Relaxed structures from a DFT study of interstitial Si at the C core of the basal 90° Shockley partial in SiC (P63mc)

They can include metastable forms and reference structures, such as a clean host or a free molecule. Learned potentials proposed many of the starting structures, and made any amorphous part.

The defect in the perfect supercell (C448Si449, charge +1, net moment 1 μB), relaxed in r2SCAN:
897
Lattice="18.6574 -20.1532 -1.5388 18.6574 20.1532 1.5388 0 0 12.3107" pbc="T T T"
Si 17.757 -17.63 0.002
C 17.767 -15.747 -0.018
Si 15.983 -15.114 -0.014
Si 21.338 -15.107 0.009
C 15.99 -13.229 -0.01
C 21.325 -13.228 -0.005
Si 14.21 -12.595 -0.007
Si 19.546 -12.597 -0.009
Si 24.879 -12.599 -0.001
C 14.214 -10.702 -0.004
C 19.545 -10.705 -0.007
C 24.876 -10.705 -0.003
Si 10.659 -10.079 -0.001
Si 15.991 -10.077 -0.005
Si 21.323 -10.079 -0.007
Si 26.654 -10.079 -0.001
C 10.663 -8.191 0.001
C 15.992 -8.19 -0.003
C 21.322 -8.192 -0.004
C 26.652 -8.191 -0.001
Si 7.114 -7.567 0.004
Si 12.44 -7.559 0
Si 17.769 -7.558 -0.003
Si 23.099 -7.559 -0.003
Si 28.429 -7.559 -0.001
C 7.12 -5.676 0.008
C 12.442 -5.665 0.002
C 17.77 -5.664 -0.001
C 23.099 -5.665 -0.002
C 28.428 -5.664 -0.001
Si 5.348 -5.062 0.012
Si 10.668 -5.042 0.005
Si 15.994 -5.039 0
Si 21.322 -5.04 -0.002
Si 26.65 -5.041 -0.002
Si 31.979 -5.041 -0.001
C 5.361 -3.183 0.02
C 10.67 -3.154 0.008
C 15.995 -3.151 0.002
C 21.322 -3.152 -0.001
C 26.65 -3.152 -0.003
C 31.979 -3.15 -0.002
Si 8.896 -2.524 0.013
Si 14.22 -2.52 0.005
Si 19.546 -2.52 0
Si 24.872 -2.521 -0.002
Si 30.199 -2.521 -0.003
C 8.897 -0.629 0.017
C 14.22 -0.625 0.006
C 19.545 -0.625 0.001
C 24.871 -0.626 -0.002
C 30.197 -0.626 -0.004
C 35.527 -0.622 -0.008
Si 10.674 -0.002 0.011
Si 15.996 -0.001 0.004
Si 21.32 -0.001 0
Si 3.594 -2.587 0.06
C 3.635 -0.733 0.125
Si 5.389 -0.014 0.054
Si 37.285 -0.015 0.06
C 18.658 -18.264 1.523
C 15.093 -15.738 1.521
C 20.433 -15.739 1.536
Si 18.655 -15.113 1.527
C 13.321 -13.226 1.531
C 18.655 -13.228 1.528
C 23.99 -13.229 1.539
Si 16.876 -12.594 1.53
Si 22.216 -12.591 1.533
C 11.548 -10.702 1.537
C 16.879 -10.702 1.533
C 22.212 -10.7 1.533
Si 13.324 -10.077 1.535
Si 18.656 -10.076 1.532
Si 23.99 -10.077 1.536
C 7.998 -8.194 1.543
C 13.327 -8.19 1.538
C 18.657 -8.19 1.535
C 23.988 -8.19 1.537
C 29.318 -8.189 1.539
Si 9.776 -7.562 1.542
Si 15.104 -7.558 1.537
Si 20.434 -7.557 1.535
Si 25.764 -7.559 1.538
C 9.78 -5.668 1.544
C 15.106 -5.664 1.539
C 20.434 -5.664 1.536
C 25.763 -5.665 1.537
C 31.093 -5.663 1.538
Si 8.006 -5.048 1.548
Si 13.331 -5.04 1.541
Si 18.658 -5.039 1.537
Si 23.986 -5.04 1.537
Si 29.315 -5.041 1.537
C 13.332 -3.152 1.544
C 18.659 -3.151 1.539
C 23.986 -3.152 1.537
C 29.314 -3.152 1.536
Si 11.558 -2.521 1.547
Si 16.883 -2.519 1.541
Si 22.209 -2.52 1.538
Si 27.535 -2.521 1.536
Si 32.866 -2.519 1.535
C 0.908 -0.628 1.55
C 11.558 -0.626 1.55
C 16.882 -0.625 1.542
C 22.208 -0.626 1.538
C 27.534 -0.626 1.535
C 32.865 -0.623 1.532
Si 13.335 -0.001 1.546
Si 18.658 -0.001 1.54
Si 23.982 -0.002 1.537
Si 29.307 -0.001 1.534
Si 34.636 0.002 1.537
C 13.334 1.888 1.546
C 18.657 1.888 1.54
C 23.981 1.887 1.536
C 29.305 1.887 1.532
C 34.643 1.89 1.518
Si 15.109 2.519 1.543
Si 20.433 2.519 1.539
Si 25.755 2.518 1.534
Si 31.076 2.521 1.529
C 4.45 4.405 1.548
C 9.781 4.413 1.546
C 15.107 4.415 1.542
C 20.433 4.414 1.539
C 25.758 4.413 1.535
C 31.085 4.414 1.528
Si 8.005 5.037 1.547
Si 13.331 5.038 1.543
Si 18.657 5.038 1.54
Si 23.982 5.037 1.537
Si 29.308 5.038 1.532
C 7.999 6.924 1.542
C 13.328 6.927 1.542
C 18.657 6.928 1.541
C 23.984 6.926 1.539
C 29.313 6.926 1.534
Si 11.552 7.557 1.542
Si 16.88 7.558 1.541
Si 22.208 7.557 1.54
Si 27.536 7.556 1.537
C 27.54 9.45 1.539
C 11.55 9.452 1.54
C 16.88 9.455 1.541
C 22.21 9.453 1.541
Si 13.327 10.076 1.54
Si 18.656 10.076 1.541
Si 23.987 10.073 1.541
C 13.326 11.965 1.539
C 18.657 11.969 1.541
C 23.99 11.962 1.543
Si 15.102 12.595 1.54
Si 20.434 12.593 1.543
C 15.102 14.492 1.54
C 20.436 14.494 1.547
Si 18.663 15.121 1.536
C 18.669 17.039 1.53
Si 16.872 17.634 1.535
Si 20.439 -17.633 1.586
C 8.012 -3.16 1.553
Si 6.241 -2.535 1.562
C 6.257 -0.641 1.58
Si 2.697 -0.018 1.598
Si 8.027 -0.005 1.565
C 8.031 1.883 1.568
Si 4.485 2.508 1.581
Si 9.797 2.518 1.556
C 2.703 1.869 1.668
Si 17.743 -17.628 3.046
C 17.755 -15.737 3.057
Si 15.977 -15.109 3.06
Si 21.326 -15.104 3.067
C 15.985 -13.224 3.067
C 21.324 -13.22 3.069
Si 14.207 -12.593 3.07
Si 19.545 -12.591 3.067
Si 24.881 -12.595 3.077
C 14.212 -10.7 3.074
C 19.545 -10.699 3.071
C 24.878 -10.702 3.075
Si 10.659 -10.078 3.077
Si 15.989 -10.075 3.072
Si 21.323 -10.073 3.071
Si 26.655 -10.078 3.077
C 10.662 -8.191 3.08
C 15.992 -8.189 3.075
C 21.322 -8.187 3.074
C 26.653 -8.19 3.077
Si 7.11 -7.563 3.082
Si 12.44 -7.559 3.078
Si 17.769 -7.556 3.074
Si 23.1 -7.557 3.075
Si 28.429 -7.559 3.077
C 7.113 -5.669 3.085
C 12.443 -5.665 3.08
C 17.77 -5.663 3.076
C 23.099 -5.664 3.076
C 28.428 -5.664 3.076
Si 5.338 -5.05 3.089
Si 10.668 -5.042 3.083
Si 15.994 -5.039 3.078
Si 21.322 -5.04 3.076
Si 26.651 -5.041 3.076
Si 31.98 -5.04 3.076
C 5.341 -3.161 3.095
C 10.671 -3.154 3.087
C 15.995 -3.151 3.08
C 21.322 -3.152 3.076
C 26.649 -3.152 3.075
C 31.981 -3.15 3.073
Si 3.567 -2.536 3.104
Si 8.898 -2.525 3.092
Si 14.22 -2.52 3.082
Si 19.546 -2.52 3.078
Si 24.872 -2.521 3.075
Si 30.2 -2.52 3.074
C 3.572 -0.644 3.122
C 8.904 -0.63 3.1
C 14.221 -0.625 3.084
C 19.545 -0.625 3.079
C 24.87 -0.626 3.075
C 30.198 -0.625 3.072
C 35.538 -0.622 3.069
Si 0.001 0.001 3.081
Si 5.353 -0.011 3.109
Si 10.678 -0.002 3.092
Si 15.996 -0.001 3.082
Si 21.32 -0.001 3.077
Si 26.644 -0.002 3.074
Si 31.97 0.001 3.07
C 5.359 1.878 3.112
C 10.679 1.886 3.093
C 15.995 1.888 3.082
C 21.32 1.888 3.078
C 26.641 1.887 3.072
C 31.969 1.889 3.063
Si 7.133 2.515 3.099
Si 12.451 2.519 3.087
Si 17.771 2.519 3.08
Si 23.095 2.518 3.076
Si 28.413 2.519 3.069
Si 33.742 2.524 3.059
C 7.115 4.41 3.086
C 12.444 4.414 3.083
C 17.77 4.415 3.079
C 23.096 4.414 3.076
C 28.42 4.413 3.07
Si 5.341 5.036 3.085
Si 10.668 5.038 3.084
Si 15.994 5.038 3.081
Si 21.32 5.037 3.078
Si 26.644 5.037 3.073
Si 31.971 5.04 3.066
C 10.664 6.926 3.081
C 15.993 6.928 3.08
C 21.32 6.927 3.079
C 26.648 6.926 3.076
Si 8.888 7.557 3.08
Si 14.216 7.558 3.08
Si 19.544 7.557 3.079
Si 24.872 7.556 3.078
Si 30.2 7.558 3.073
C 8.885 9.451 3.078
C 14.216 9.454 3.079
C 19.544 9.454 3.08
C 24.875 9.451 3.08
Si 10.662 10.075 3.079
Si 15.992 10.077 3.08
Si 21.321 10.074 3.08
Si 26.652 10.072 3.079
C 15.993 11.969 3.079
C 21.322 11.964 3.083
Si 12.437 12.595 3.078
Si 17.77 12.598 3.078
Si 23.102 12.587 3.085
C 17.772 14.502 3.075
C 23.104 14.481 3.088
Si 15.99 15.114 3.077
Si 21.325 15.092 3.098
C 15.992 17.006 3.074
C 21.325 16.973 3.11
Si 19.559 17.626 3.09
C 18.634 -18.262 4.574
Si 20.425 -17.623 4.557
C 15.081 -15.735 4.593
C 20.423 -15.728 4.595
Si 18.643 -15.105 4.594
C 13.317 -13.224 4.608
C 18.65 -13.221 4.604
C 23.989 -13.225 4.615
Si 16.872 -12.589 4.606
Si 22.218 -12.579 4.603
C 11.546 -10.701 4.615
C 16.877 -10.698 4.611
C 22.213 -10.693 4.608
Si 13.323 -10.075 4.613
Si 18.654 -10.072 4.609
Si 23.991 -10.074 4.614
C 7.997 -8.191 4.621
C 13.327 -8.189 4.616
C 18.657 -8.187 4.613
C 23.989 -8.188 4.615
C 29.318 -8.189 4.616
Si 9.775 -7.56 4.619
Si 15.104 -7.556 4.614
Si 20.434 -7.557 4.613
Si 25.765 -7.558 4.615
C 9.777 -5.666 4.622
C 15.106 -5.663 4.617
C 20.435 -5.664 4.615
C 25.764 -5.664 4.615
C 31.094 -5.663 4.614
Si 8.002 -5.044 4.624
Si 13.331 -5.04 4.619
Si 18.658 -5.039 4.615
Si 23.987 -5.04 4.615
Si 29.315 -5.041 4.614
C 8.005 -3.155 4.629
C 13.333 -3.152 4.622
C 18.659 -3.151 4.617
C 23.986 -3.152 4.615
C 29.314 -3.152 4.612
Si 6.231 -2.525 4.634
Si 11.559 -2.521 4.625
Si 16.883 -2.52 4.619
Si 22.209 -2.52 4.615
Si 27.535 -2.521 4.613
Si 32.865 -2.52 4.612
C 0.892 -0.626 4.613
C 6.232 -0.631 4.644
C 11.561 -0.627 4.629
C 16.883 -0.625 4.62
C 22.208 -0.626 4.616
C 27.532 -0.627 4.612
C 32.862 -0.624 4.607
Si 2.674 -0.004 4.643
Si 8.012 -0.004 4.636
Si 13.336 -0.001 4.625
Si 18.658 -0.001 4.618
Si 23.982 -0.002 4.615
Si 29.304 -0.001 4.609
Si 34.635 0.002 4.604
C 2.671 1.881 4.618
C 8.013 1.884 4.636
C 13.335 1.888 4.625
C 18.658 1.888 4.618
C 23.982 1.887 4.614
C 29.299 1.887 4.604
C 34.627 1.891 4.592
Si 4.451 2.516 4.635
Si 9.788 2.518 4.629
Si 15.11 2.519 4.622
Si 20.433 2.519 4.617
Si 25.756 2.518 4.612
Si 31.068 2.521 4.597
C 4.442 4.412 4.621
C 9.779 4.413 4.624
C 15.107 4.415 4.62
C 20.433 4.414 4.617
C 25.759 4.413 4.613
C 31.081 4.415 4.602
Si 8.003 5.037 4.624
Si 13.331 5.038 4.621
Si 18.657 5.038 4.618
Si 23.983 5.037 4.615
Si 29.306 5.039 4.608
C 7.999 6.925 4.619
C 13.328 6.927 4.62
C 18.657 6.928 4.619
C 23.984 6.926 4.617
C 29.312 6.926 4.611
Si 11.552 7.557 4.62
Si 16.88 7.558 4.619
Si 22.208 7.556 4.618
Si 27.536 7.557 4.614
C 11.55 9.452 4.618
C 16.88 9.454 4.618
C 22.209 9.452 4.619
C 27.54 9.45 4.617
Si 13.327 10.076 4.618
Si 18.655 10.075 4.618
Si 23.987 10.072 4.62
C 13.327 11.965 4.617
C 18.655 11.966 4.619
C 23.989 11.961 4.623
Si 15.102 12.595 4.617
Si 20.433 12.588 4.625
C 15.103 14.492 4.615
C 20.432 14.481 4.631
Si 18.659 15.111 4.622
C 18.659 17.003 4.618
Si 16.879 17.634 4.615
Si 17.666 -17.621 6.062
C 17.734 -15.733 6.124
Si 15.961 -15.103 6.132
Si 21.327 -15.067 6.113
C 15.979 -13.219 6.143
C 21.324 -13.199 6.137
Si 14.203 -12.59 6.147
Si 19.54 -12.583 6.14
C 19.543 -10.695 6.148
Si 15.987 -10.072 6.149
C 31.978 -3.152 6.15
C 30.192 -0.627 6.147
C 35.527 -0.623 6.145
Si 31.961 0 6.141
Si 37.299 0.006 6.125
C 31.945 1.887 6.13
Si 28.416 2.519 6.147
Si 33.706 2.524 6.115
C 28.422 4.413 6.148
Si 31.964 5.043 6.14
Si 24.878 -12.598 6.156
C 14.21 -10.698 6.151
C 24.876 -10.703 6.154
Si 10.659 -10.078 6.155
Si 21.323 -10.075 6.15
Si 26.654 -10.079 6.155
C 10.662 -8.19 6.157
C 15.991 -8.187 6.152
C 21.323 -8.189 6.153
C 26.653 -8.19 6.154
Si 7.109 -7.561 6.16
Si 12.439 -7.558 6.155
Si 17.769 -7.556 6.153
Si 23.1 -7.558 6.153
Si 28.429 -7.559 6.155
C 7.111 -5.666 6.163
C 12.442 -5.664 6.158
C 17.77 -5.663 6.154
C 23.099 -5.664 6.154
C 28.428 -5.664 6.154
Si 5.336 -5.044 6.164
Si 10.667 -5.041 6.16
Si 15.994 -5.039 6.156
Si 21.323 -5.04 6.154
Si 26.651 -5.041 6.154
Si 31.979 -5.041 6.153
C 5.336 -3.154 6.17
C 10.669 -3.153 6.163
C 15.996 -3.151 6.158
C 21.322 -3.152 6.154
C 26.65 -3.152 6.153
Si 3.563 -2.519 6.169
Si 8.895 -2.523 6.167
Si 14.221 -2.52 6.16
Si 19.546 -2.52 6.156
Si 24.872 -2.521 6.153
Si 30.198 -2.522 6.15
C 3.556 -0.625 6.188
C 8.897 -0.628 6.171
C 14.221 -0.626 6.163
C 19.545 -0.625 6.157
C 24.871 -0.626 6.153
Si 5.339 -0.001 6.177
Si 10.674 -0.002 6.167
Si 15.997 -0.001 6.16
Si 21.32 -0.001 6.155
Si 26.644 -0.002 6.151
C 5.34 1.887 6.173
C 10.671 1.886 6.168
C 15.996 1.888 6.16
C 21.32 1.888 6.155
C 26.643 1.886 6.151
Si 7.119 2.517 6.169
Si 12.447 2.519 6.163
Si 17.771 2.519 6.158
Si 23.095 2.518 6.154
C 7.11 4.412 6.162
C 12.442 4.414 6.161
C 17.77 4.415 6.157
C 23.096 4.413 6.154
Si 5.336 5.04 6.157
Si 10.667 5.037 6.162
Si 15.994 5.038 6.159
Si 21.32 5.037 6.156
Si 26.645 5.037 6.151
C 10.663 6.926 6.159
C 15.993 6.928 6.158
C 21.32 6.927 6.157
C 26.649 6.925 6.153
Si 8.887 7.557 6.158
Si 14.216 7.558 6.158
Si 19.544 7.558 6.157
Si 24.872 7.556 6.155
Si 30.198 7.559 6.15
C 8.885 9.451 6.156
C 14.215 9.453 6.157
C 19.544 9.454 6.158
C 24.875 9.45 6.158
Si 10.662 10.075 6.156
Si 15.991 10.076 6.157
Si 21.322 10.073 6.159
Si 26.652 10.073 6.157
C 15.991 11.966 6.156
C 21.323 11.962 6.162
Si 12.437 12.594 6.155
Si 17.767 12.594 6.158
Si 23.101 12.59 6.162
C 17.767 14.492 6.158
C 23.102 14.486 6.165
Si 15.989 15.113 6.155
Si 21.326 15.107 6.167
C 15.989 17.004 6.152
C 21.325 16.997 6.174
Si 19.55 17.631 6.157
Si 20.195 -17.453 7.228
C 18.426 -18.289 7.587
C 20.403 -15.67 7.636
C 2.683 1.895 7.58
C 34.569 1.891 7.638
C 15.09 -15.736 7.678
Si 18.622 -15.079 7.656
C 13.319 -13.225 7.687
C 18.64 -13.209 7.679
C 23.987 -13.233 7.695
Si 16.865 -12.582 7.682
Si 22.212 -12.596 7.689
C 11.547 -10.701 7.693
C 16.874 -10.695 7.688
C 22.21 -10.704 7.691
Si 13.323 -10.075 7.691
Si 18.655 -10.075 7.689
Si 23.988 -10.079 7.693
C 7.997 -8.191 7.698
C 13.327 -8.189 7.694
C 18.657 -8.189 7.692
C 23.987 -8.191 7.692
C 29.318 -8.19 7.694
Si 9.775 -7.56 7.697
Si 15.104 -7.557 7.693
Si 20.434 -7.558 7.692
Si 25.764 -7.559 7.693
C 9.777 -5.665 7.699
C 15.106 -5.663 7.695
C 20.435 -5.664 7.693
C 25.764 -5.665 7.692
C 31.093 -5.663 7.693
Si 8.002 -5.043 7.701
Si 13.33 -5.04 7.697
Si 18.658 -5.039 7.693
Si 23.986 -5.041 7.692
Si 29.315 -5.041 7.692
C 8.004 -3.154 7.705
C 13.332 -3.152 7.699
C 18.659 -3.152 7.695
C 23.986 -3.152 7.692
C 29.314 -3.152 7.691
Si 6.233 -2.524 7.706
Si 11.557 -2.521 7.702
Si 16.883 -2.52 7.697
Si 22.209 -2.52 7.693
Si 27.535 -2.521 7.691
Si 32.859 -2.523 7.688
C 0.887 -0.624 7.665
C 6.235 -0.629 7.709
C 11.558 -0.627 7.705
C 16.883 -0.625 7.698
C 22.208 -0.626 7.694
C 27.533 -0.627 7.69
C 32.848 -0.628 7.682
Si 2.663 0.02 7.725
Si 8.011 -0.003 7.707
Si 13.334 -0.001 7.701
Si 18.658 -0.001 7.696
Si 23.983 -0.002 7.692
Si 29.306 -0.002 7.688
Si 34.607 0.006 7.662
C 8.003 1.886 7.709
C 13.333 1.887 7.701
C 18.658 1.888 7.696
C 23.983 1.887 7.692
C 29.303 1.886 7.686
Si 4.446 2.532 7.699
Si 9.782 2.518 7.705
Si 15.109 2.519 7.699
Si 20.433 2.519 7.695
Si 25.757 2.518 7.69
Si 31.073 2.52 7.679
C 4.435 4.423 7.696
C 9.776 4.413 7.7
C 15.106 4.414 7.698
C 20.433 4.414 7.695
C 25.759 4.413 7.691
C 31.084 4.414 7.683
Si 8.001 5.036 7.7
Si 13.33 5.038 7.699
Si 18.657 5.038 7.696
Si 23.983 5.037 7.693
Si 29.307 5.038 7.687
C 7.997 6.924 7.697
C 13.328 6.927 7.697
C 18.657 6.928 7.696
C 23.985 6.926 7.694
C 29.312 6.926 7.69
Si 11.552 7.557 7.697
Si 16.88 7.558 7.697
Si 22.209 7.556 7.696
Si 27.536 7.557 7.692
C 11.55 9.452 7.696
C 16.88 9.454 7.696
C 22.21 9.452 7.698
C 27.54 9.451 7.695
Si 13.326 10.075 7.696
Si 18.656 10.076 7.697
Si 23.987 10.073 7.697
C 13.326 11.965 7.695
C 18.656 11.968 7.698
C 23.989 11.963 7.7
Si 15.102 12.595 7.694
Si 20.434 12.593 7.7
C 15.102 14.491 7.693
C 20.434 14.49 7.704
Si 18.657 15.111 7.696
C 18.655 17.003 7.694
Si 16.874 17.632 7.69
Si 19.948 -18.677 8.912
Si 37.222 -0.043 9.108
Si 17.676 -17.585 9.198
C 17.761 -15.726 9.211
Si 15.97 -15.103 9.217
Si 21.325 -15.148 9.217
C 15.985 -13.222 9.223
C 21.319 -13.25 9.221
Si 14.205 -12.592 9.226
Si 19.545 -12.6 9.222
Si 24.879 -12.6 9.233
C 14.212 -10.7 9.229
C 19.545 -10.706 9.226
C 24.876 -10.706 9.231
Si 10.659 -10.078 9.232
Si 15.989 -10.075 9.229
Si 21.322 -10.079 9.228
Si 26.654 -10.079 9.233
C 10.662 -8.19 9.234
C 15.992 -8.189 9.232
C 21.322 -8.192 9.23
C 26.652 -8.191 9.232
Si 7.111 -7.562 9.237
Si 12.439 -7.558 9.233
Si 17.769 -7.557 9.231
Si 23.099 -7.56 9.231
Si 28.429 -7.559 9.233
C 7.113 -5.667 9.241
C 12.442 -5.664 9.235
C 17.77 -5.664 9.232
C 23.099 -5.665 9.231
C 28.428 -5.664 9.232
Si 5.339 -5.047 9.241
Si 10.667 -5.042 9.238
Si 15.994 -5.039 9.234
Si 21.322 -5.04 9.231
Si 26.65 -5.041 9.231
Si 31.979 -5.041 9.232
C 5.343 -3.158 9.246
C 10.668 -3.153 9.241
C 15.995 -3.151 9.235
C 21.322 -3.152 9.232
C 26.65 -3.152 9.231
C 31.978 -3.151 9.23
Si 3.577 -2.532 9.237
Si 8.894 -2.523 9.244
Si 14.22 -2.52 9.238
Si 19.546 -2.52 9.233
Si 24.872 -2.521 9.231
Si 30.198 -2.521 9.229
C 8.894 -0.628 9.247
C 14.22 -0.626 9.239
C 19.546 -0.625 9.234
C 24.871 -0.626 9.231
C 30.195 -0.626 9.228
C 35.487 -0.639 9.22
Si 5.365 -0.001 9.246
Si 10.672 -0.002 9.243
Si 15.996 -0.001 9.237
Si 21.321 -0.001 9.233
Si 26.645 -0.002 9.23
Si 31.965 -0.001 9.224
C 5.327 1.884 9.249
C 10.67 1.886 9.242
C 15.995 1.888 9.237
C 21.32 1.888 9.233
C 26.644 1.887 9.229
C 31.96 1.887 9.22
Si 7.117 2.518 9.248
Si 12.446 2.519 9.239
Si 17.771 2.519 9.235
Si 23.095 2.518 9.232
Si 28.417 2.519 9.226
Si 33.725 2.525 9.201
C 7.109 4.411 9.24
C 12.442 4.414 9.238
C 17.77 4.415 9.235
C 23.096 4.413 9.232
C 28.422 4.413 9.227
Si 5.332 5.031 9.238
Si 10.666 5.037 9.239
Si 15.994 5.038 9.236
Si 21.32 5.037 9.233
Si 26.646 5.037 9.229
Si 31.967 5.041 9.222
C 10.663 6.926 9.236
C 15.993 6.928 9.236
C 21.32 6.927 9.234
C 26.649 6.925 9.231
Si 8.887 7.556 9.236
Si 14.216 7.558 9.236
Si 19.544 7.558 9.235
Si 24.872 7.556 9.233
Si 30.199 7.559 9.229
C 8.885 9.45 9.233
C 14.216 9.454 9.235
C 19.545 9.455 9.236
C 24.875 9.451 9.236
Si 10.661 10.075 9.234
Si 15.992 10.077 9.235
Si 21.322 10.075 9.237
Si 26.652 10.074 9.234
C 15.992 11.969 9.235
C 21.323 11.966 9.239
Si 12.436 12.594 9.233
Si 17.769 12.598 9.237
Si 23.101 12.592 9.238
C 17.77 14.501 9.24
C 23.102 14.489 9.242
Si 15.987 15.111 9.232
Si 21.327 15.11 9.24
C 15.985 17.001 9.228
C 21.326 17.004 9.246
Si 19.552 17.63 9.22
C 3.588 -0.632 9.252
C 18.7 -18.278 10.722
C 20.448 -15.756 10.776
C 15.094 -15.738 10.758
Si 18.661 -15.123 10.761
C 13.321 -13.227 10.765
C 18.659 -13.238 10.761
C 23.988 -13.236 10.77
Si 16.878 -12.597 10.763
Si 22.212 -12.604 10.762
C 11.548 -10.702 10.77
C 16.881 -10.704 10.766
C 22.21 -10.709 10.765
Si 13.324 -10.077 10.769
Si 18.657 -10.078 10.766
Si 23.988 -10.081 10.769
C 7.998 -8.193 10.774
C 13.327 -8.19 10.771
C 18.657 -8.191 10.768
C 23.987 -8.193 10.77
C 29.318 -8.19 10.772
Si 9.776 -7.561 10.774
Si 15.104 -7.557 10.771
Si 20.434 -7.559 10.769
Si 25.764 -7.56 10.771
C 9.779 -5.666 10.776
C 15.106 -5.664 10.772
C 20.434 -5.665 10.77
C 25.763 -5.666 10.77
C 31.093 -5.663 10.771
Si 8.005 -5.046 10.78
Si 13.33 -5.04 10.774
Si 18.658 -5.04 10.771
Si 23.986 -5.041 10.77
Si 29.314 -5.041 10.77
C 8.007 -3.156 10.784
C 13.332 -3.152 10.777
C 18.659 -3.152 10.772
C 23.986 -3.152 10.77
C 29.314 -3.152 10.769
Si 6.234 -2.531 10.789
Si 11.557 -2.521 10.779
Si 16.883 -2.52 10.774
Si 22.209 -2.52 10.771
Si 27.535 -2.521 10.769
Si 32.86 -2.521 10.769
C 6.233 -0.632 10.796
C 11.557 -0.626 10.781
C 16.883 -0.625 10.775
C 22.208 -0.626 10.771
C 27.534 -0.626 10.769
C 32.859 -0.625 10.766
C 0.921 -0.466 10.762
Si 8.014 -0.004 10.789
Si 13.334 -0.001 10.778
Si 18.658 -0.001 10.774
Si 23.983 -0.002 10.77
Si 29.307 -0.001 10.767
Si 34.623 0.002 10.768
C 8.009 1.885 10.786
C 13.333 1.887 10.778
C 18.658 1.888 10.774
C 23.982 1.887 10.77
C 29.306 1.887 10.765
C 34.605 1.888 10.762
Si 4.5 2.49 10.832
Si 9.785 2.518 10.781
Si 15.108 2.519 10.776
Si 20.433 2.519 10.772
Si 25.757 2.518 10.768
Si 31.077 2.52 10.762
C 4.442 4.386 10.776
C 9.778 4.412 10.778
C 15.106 4.414 10.775
C 20.433 4.414 10.772
C 25.759 4.413 10.768
C 31.086 4.414 10.762
Si 8.002 5.035 10.778
Si 13.33 5.038 10.776
Si 18.657 5.038 10.773
Si 23.983 5.037 10.77
Si 29.308 5.038 10.765
C 7.997 6.923 10.774
C 13.328 6.927 10.775
C 18.657 6.928 10.774
C 23.985 6.926 10.772
C 29.313 6.926 10.768
Si 11.552 7.557 10.775
Si 16.88 7.558 10.774
Si 22.209 7.557 10.773
Si 27.536 7.556 10.77
C 11.55 9.452 10.773
C 16.88 9.455 10.774
C 22.21 9.453 10.775
C 27.54 9.45 10.772
Si 13.327 10.075 10.773
Si 18.657 10.077 10.774
Si 23.987 10.074 10.775
C 13.326 11.965 10.772
C 18.658 11.97 10.775
C 23.989 11.964 10.777
Si 15.102 12.595 10.773
Si 20.434 12.596 10.777
C 15.102 14.492 10.772
C 20.435 14.498 10.781
Si 18.66 15.12 10.778
C 18.661 17.037 10.776
Si 16.857 17.622 10.768
Si 2.902 -0.131 10.893
Si 20.541 -17.612 10.952
C 2.907 1.686 11.203
Si 26.645 -0.002 12.307
Si 31.968 0 12.306
C 10.672 1.887 12.321
C 15.995 1.888 12.314
C 21.32 1.888 12.31
C 26.644 1.887 12.306
C 31.964 1.888 12.303
Si 7.152 2.514 12.344
Si 12.448 2.519 12.317
Si 17.771 2.519 12.313
Si 23.094 2.518 12.309
Si 28.417 2.519 12.304
Si 33.729 2.524 12.304
C 7.117 4.409 12.32
C 12.443 4.414 12.315
C 17.77 4.415 12.312
C 23.096 4.413 12.309
C 28.422 4.413 12.304
Si 5.337 5.028 12.316
Si 10.667 5.037 12.316
Si 15.994 5.038 12.313
Si 21.32 5.037 12.311
Si 26.645 5.037 12.307
Si 31.97 5.041 12.301
C 10.663 6.926 12.314
C 15.993 6.928 12.313
C 21.32 6.927 12.312
C 26.649 6.925 12.309
Si 8.887 7.556 12.313
Si 14.216 7.558 12.313
Si 19.544 7.558 12.312
Si 24.872 7.556 12.31
Si 30.2 7.558 12.307
C 8.885 9.45 12.311
C 14.216 9.454 12.312
C 19.545 9.454 12.313
C 24.875 9.451 12.312
Si 10.662 10.075 12.312
Si 15.992 10.077 12.312
Si 21.322 10.075 12.313
Si 26.653 10.072 12.311
C 15.993 11.969 12.312
C 21.323 11.967 12.315
Si 12.436 12.594 12.311
Si 17.769 12.598 12.313
Si 23.101 12.592 12.316
C 17.77 14.501 12.313
C 23.102 14.491 12.32
Si 15.986 15.111 12.312
Si 21.326 15.111 12.321
C 15.986 17.002 12.311
C 21.336 17.024 12.33
Si 19.567 17.644 12.303
C 5.401 1.877 12.367
